Relaxed structures from a DFT study of CH2CHO adsorbed on W(110)

They can include metastable forms and reference structures, such as a clean host or a free molecule. Learned potentials proposed many of the starting structures, and made any amorphous part.

A slab (C2H3OW64), relaxed in rev-vdW-DF2 with the first 32 atoms held:
70
Lattice="10.9878 0 0 -3.6626 10.3594 0 0 0 22.5" pbc="T T F"
W 0 0 6
W 2.747 0 6
W 5.494 0 6
W 8.241 0 6
W -0.916 2.59 6
W 1.831 2.59 6
W 4.578 2.59 6
W 7.325 2.59 6
W -1.831 5.18 6
W 0.916 5.18 6
W 3.663 5.18 6
W 6.41 5.18 6
W -2.747 7.769 6
W 0 7.769 6
W 2.747 7.769 6
W 5.494 7.769 6
W 0.916 1.295 8.243
W 3.663 1.295 8.243
W 6.41 1.295 8.243
W 9.156 1.295 8.243
W 0 3.885 8.243
W 2.747 3.885 8.243
W 5.494 3.885 8.243
W 8.241 3.885 8.243
W -0.916 6.475 8.243
W 1.831 6.475 8.243
W 4.578 6.475 8.243
W 7.325 6.475 8.243
W -1.831 9.064 8.243
W 0.916 9.064 8.243
W 3.663 9.064 8.243
W 6.41 9.064 8.243
W 2.74 0.004 10.494
W 5.495 0 10.492
W 10.985 0 10.489
W 1.815 2.595 10.493
W 4.573 2.586 10.487
W 7.32 2.568 10.474
W 10.065 2.592 10.5
W 0.909 5.183 10.493
W 3.666 5.179 10.474
W 6.419 5.177 10.5
W 9.152 5.177 10.51
W -2.737 7.769 10.501
W 0.015 7.789 10.45
W 2.756 7.768 10.487
W 5.509 7.761 10.492
W 4.583 10.353 10.491
W 5.441 3.853 12.63
W 1.869 6.486 12.633
W 0.913 9.067 12.636
W 0.905 1.302 12.666
W 3.661 1.287 12.661
W 6.413 1.28 12.652
W 9.151 1.294 12.659
W 8.207 3.827 12.683
W 0.025 3.895 12.722
W 2.733 3.892 12.655
W 4.592 6.446 12.654
W 7.289 6.439 12.735
W -0.878 6.507 12.674
W 6.425 9.044 12.657
W -1.838 9.092 12.653
W 3.67 9.06 12.656
O 7.97 5.216 14.343
C -0.584 5.276 14.595
C -1.869 5.951 14.683
H -0.657 4.15 14.756
H 0.194 5.691 15.243
H -2.059 6.677 15.478

A slab (C2H3OW64), relaxed in rev-vdW-DF2 with the first 32 atoms held:
70
Lattice="10.9878 0 0 -3.6626 10.3594 0 0 0 22.5" pbc="T T F"
W 0 0 6
W 2.747 0 6
W 5.494 0 6
W 8.241 0 6
W -0.916 2.59 6
W 1.831 2.59 6
W 4.578 2.59 6
W 7.325 2.59 6
W -1.831 5.18 6
W 0.916 5.18 6
W 3.663 5.18 6
W 6.41 5.18 6
W -2.747 7.769 6
W 0 7.769 6
W 2.747 7.769 6
W 5.494 7.769 6
W 0.916 1.295 8.243
W 3.663 1.295 8.243
W 6.41 1.295 8.243
W 9.156 1.295 8.243
W 0 3.885 8.243
W 2.747 3.885 8.243
W 5.494 3.885 8.243
W 8.241 3.885 8.243
W -0.916 6.475 8.243
W 1.831 6.475 8.243
W 4.578 6.475 8.243
W 7.325 6.475 8.243
W -1.831 9.064 8.243
W 0.916 9.064 8.243
W 3.663 9.064 8.243
W 6.41 9.064 8.243
W 8.244 0.003 10.492
W 1.814 2.568 10.456
W 4.579 2.596 10.485
W 7.324 2.597 10.491
W 10.067 2.596 10.495
W -1.824 5.173 10.498
W 0.925 5.17 10.511
W 3.667 5.183 10.516
W 6.409 5.183 10.503
W -2.746 7.767 10.49
W -0.003 7.766 10.47
W 2.753 7.77 10.492
W 5.504 7.765 10.495
W -0.912 10.355 10.473
W 1.833 10.358 10.475
W 7.322 10.352 10.494
W 0.908 1.259 12.621
W 3.668 1.278 12.638
W -0.898 6.482 12.648
W 0.929 9.07 12.642
W 3.682 9.111 12.637
W 6.406 1.307 12.654
W 9.167 1.307 12.661
W 2.755 3.765 12.698
W 0.046 3.919 12.729
W 5.522 3.854 12.682
W 8.258 3.892 12.67
W 4.591 6.465 12.719
W 7.313 6.474 12.666
W 1.809 6.578 12.666
W -1.821 9.05 12.651
W 6.408 9.054 12.661
O 3.057 6.071 14.277
C 1.659 4.089 14.684
C 2.999 4.71 14.678
H 0.828 4.8 14.901
H 1.621 3.196 15.318
H 3.717 4.47 15.467

A slab (C2H3OW64), relaxed in rev-vdW-DF2 with the first 32 atoms held:
70
Lattice="10.9878 0 0 -3.6626 10.3594 0 0 0 22.5" pbc="T T F"
W 0 0 6
W 2.747 0 6
W 5.494 0 6
W 8.241 0 6
W -0.916 2.59 6
W 1.831 2.59 6
W 4.578 2.59 6
W 7.325 2.59 6
W -1.831 5.18 6
W 0.916 5.18 6
W 3.663 5.18 6
W 6.41 5.18 6
W -2.747 7.769 6
W 0 7.769 6
W 2.747 7.769 6
W 5.494 7.769 6
W 0.916 1.295 8.243
W 3.663 1.295 8.243
W 6.41 1.295 8.243
W 9.156 1.295 8.243
W 0 3.885 8.243
W 2.747 3.885 8.243
W 5.494 3.885 8.243
W 8.241 3.885 8.243
W -0.916 6.475 8.243
W 1.831 6.475 8.243
W 4.578 6.475 8.243
W 7.325 6.475 8.243
W -1.831 9.064 8.243
W 0.916 9.064 8.243
W 3.663 9.064 8.243
W 6.41 9.064 8.243
W 8.247 0 10.492
W -0.912 2.593 10.492
W 1.827 2.583 10.494
W 4.582 2.585 10.473
W 7.327 2.588 10.475
W -1.833 5.187 10.491
W 0.91 5.186 10.495
W 3.645 5.158 10.456
W 6.41 5.185 10.485
W -2.748 7.772 10.504
W 0.007 7.763 10.498
W 2.756 7.76 10.511
W 5.498 7.773 10.516
W -3.653 10.355 10.495
W -0.915 10.357 10.49
W 1.828 10.355 10.47
W 6.423 1.301 12.642
W 9.175 1.341 12.638
W 2.74 3.849 12.621
W 5.499 3.867 12.638
W 0.933 9.072 12.648
W 0.913 1.284 12.661
W 3.672 1.281 12.651
W 0.011 3.897 12.661
W 8.237 3.896 12.654
W 4.586 6.355 12.698
W 7.353 6.444 12.682
W -0.899 6.482 12.67
W 1.876 6.509 12.73
W -1.844 9.064 12.666
W 6.422 9.054 12.719
W 3.641 9.168 12.666
O 4.886 8.658 14.276
C 3.483 6.678 14.681
C 4.826 7.296 14.677
H 2.656 7.391 14.902
H 3.444 5.786 15.315
H 5.538 7.056 15.472

A slab (C2H3OW64), relaxed in rev-vdW-DF2 with the first 32 atoms held:
70
Lattice="10.9878 0 0 -3.6626 10.3594 0 0 0 22.5" pbc="T T F"
W 0 0 6
W 2.747 0 6
W 5.494 0 6
W 8.241 0 6
W -0.916 2.59 6
W 1.831 2.59 6
W 4.578 2.59 6
W 7.325 2.59 6
W -1.831 5.18 6
W 0.916 5.18 6
W 3.663 5.18 6
W 6.41 5.18 6
W -2.747 7.769 6
W 0 7.769 6
W 2.747 7.769 6
W 5.494 7.769 6
W 0.916 1.295 8.243
W 3.663 1.295 8.243
W 6.41 1.295 8.243
W 9.156 1.295 8.243
W 0 3.885 8.243
W 2.747 3.885 8.243
W 5.494 3.885 8.243
W 8.241 3.885 8.243
W -0.916 6.475 8.243
W 1.831 6.475 8.243
W 4.578 6.475 8.243
W 7.325 6.475 8.243
W -1.831 9.064 8.243
W 0.916 9.064 8.243
W 3.663 9.064 8.243
W 6.41 9.064 8.243
W 5.5 0.021 10.462
W -0.915 2.585 10.492
W 1.834 2.589 10.484
W 4.575 2.593 10.484
W 7.327 2.59 10.495
W 0.911 5.179 10.493
W 3.642 5.194 10.498
W 6.406 5.181 10.486
W 9.146 5.161 10.465
W -2.734 7.769 10.494
W 0.019 7.753 10.495
W 2.741 7.775 10.502
W 5.497 7.77 10.484
W -3.655 10.355 10.491
W -0.907 10.352 10.495
W 4.583 10.355 10.493
W 6.399 1.28 12.64
W 0.001 3.879 12.641
W 5.49 3.88 12.649
W 8.242 3.883 12.646
W 4.594 6.491 12.648
W 7.32 6.479 12.642
W 3.695 9.072 12.641
W 0.926 1.288 12.659
W 3.666 1.285 12.652
W 9.16 1.295 12.657
W 2.738 3.879 12.652
W -0.932 6.459 12.654
W -1.832 9.087 12.691
W 0.921 9.055 12.714
W 6.435 9.058 12.662
W 1.886 6.44 12.893
C -0.503 8.05 14.378
H -0.849 6.973 14.64
C 0.985 8.081 14.701
O 1.527 6.784 14.774
H -1.132 8.698 15.027
H 1.307 8.707 15.545

A slab (C2H3OW64), relaxed in rev-vdW-DF2 with the first 32 atoms held:
70
Lattice="10.9878 0 0 -3.6626 10.3594 0 0 0 22.5" pbc="T T F"
W 0 0 6
W 2.747 0 6
W 5.494 0 6
W 8.241 0 6
W -0.916 2.59 6
W 1.831 2.59 6
W 4.578 2.59 6
W 7.325 2.59 6
W -1.831 5.18 6
W 0.916 5.18 6
W 3.663 5.18 6
W 6.41 5.18 6
W -2.747 7.769 6
W 0 7.769 6
W 2.747 7.769 6
W 5.494 7.769 6
W 0.916 1.295 8.243
W 3.663 1.295 8.243
W 6.41 1.295 8.243
W 9.156 1.295 8.243
W 0 3.885 8.243
W 2.747 3.885 8.243
W 5.494 3.885 8.243
W 8.241 3.885 8.243
W -0.916 6.475 8.243
W 1.831 6.475 8.243
W 4.578 6.475 8.243
W 7.325 6.475 8.243
W -1.831 9.064 8.243
W 0.916 9.064 8.243
W 3.663 9.064 8.243
W 6.41 9.064 8.243
W -0.003 0.005 10.475
W 2.742 0.002 10.494
W 5.493 0.002 10.496
W 8.239 0 10.487
W 1.83 2.594 10.484
W 4.573 2.592 10.494
W 7.311 2.581 10.47
W 10.067 2.596 10.487
W 0.907 5.188 10.498
W 3.661 5.181 10.488
W 6.406 5.181 10.499
W 9.143 5.183 10.494
W -2.743 7.759 10.512
W 0.006 7.781 10.472
W 2.748 7.765 10.493
W 5.5 7.762 10.488
W 9.155 1.276 12.639
W -1.823 9.12 12.636
W 0.925 9.067 12.647
W 6.401 9.093 12.649
W 0.896 1.307 12.655
W 3.662 1.301 12.659
W 6.401 1.304 12.652
W 0.017 3.845 12.659
W 2.743 3.894 12.66
W 5.488 3.889 12.657
W 8.232 3.878 12.667
W -0.886 6.479 12.739
W 1.835 6.477 12.66
W 4.587 6.475 12.663
W 7.277 6.523 12.734
W 3.658 9.067 12.66
C -1.391 4.636 14.398
O -2.393 6.826 14.385
H 8.587 4.131 14.686
C -1.34 6.045 14.817
H -0.59 4.053 14.917
H -0.831 6.394 15.718
